Orthorhombic Ta2Pt3 from first principles

Ta2Pt3 was modelled from Ti2Pt3 (Cmcm; itself a constructed crystal) by replacing Ti by Ta.

The geometry is from r2SCAN (VASP, 450 eV cutoff) under symmetry constraints. Values from PBEsol (VASP), the machine-learned potential PET-MAD-S 1.6 and SOGGA (VASP) follow a separate relaxation.

Computing times, on virtual CPUs of a shared AMD EPYC server
Method | k-points | One run
r2SCAN (VASP) | 8×8×8 | 3.4 min on 6 CPUs
PBEsol (VASP) | 8×8×8 | 4.7 min on 2 CPUs
SOGGA (VASP) | 8×8×8 | 3.5 min on 2 CPUs
PET-MAD-S 1.6 | n/a | under 1 s on 1 CPU
One run is the wall time to compute the 10-atom cell from scratch, at fixed geometry with those k-points, plus any analysis of its bands, orbitals and charges, which differs between methods.

SOGGA is a GGA for solids, which keeps the gradient expansion to second order. The density of states is a broadened average over interpolated bands, and can be 20% or more from the value at the Fermi level itself.

Method | Formation energy (eV/atom) | Volume per atom (Å³) | Bulk modulus (GPa) | Density of states at E_F (states/eV per atom)
r2SCAN | −0.690 | 16.27 | n/a | 0.83
PBEsol | −0.666 | 15.91 | n/a | 0.84
PET-MAD-S 1.6 | −0.700 | 16.31 | 193 | n/a
SOGGA | −0.665 | 15.75 | n/a | 0.83

It has no band gap in r2SCAN, and the states at the Fermi level are mainly Ta d and Pt d. The force field EAM has no result, as it relaxes the crystal to another structure.

At 0 K, PET-MAD-S 1.6 finds no imaginary vibration in a supercell of 80 atoms.

The crystal is orthorhombic (Cmcm). Its primitive cell in POSCAR format:
Ta2Pt3
1.0
0 -2.4463 -7.1098
0 2.4463 -7.1098
4.6775 0 0
Ta Pt
4 6
Direct
0.9043 0.31 0.25
0.0957 0.69 0.75
0.31 0.9043 0.75
0.69 0.0957 0.25
0.3189 0.6811 0.25
0.6811 0.3189 0.75
0.4992 0.894 0.25
0.5008 0.106 0.75
0.894 0.4992 0.75
0.106 0.5008 0.25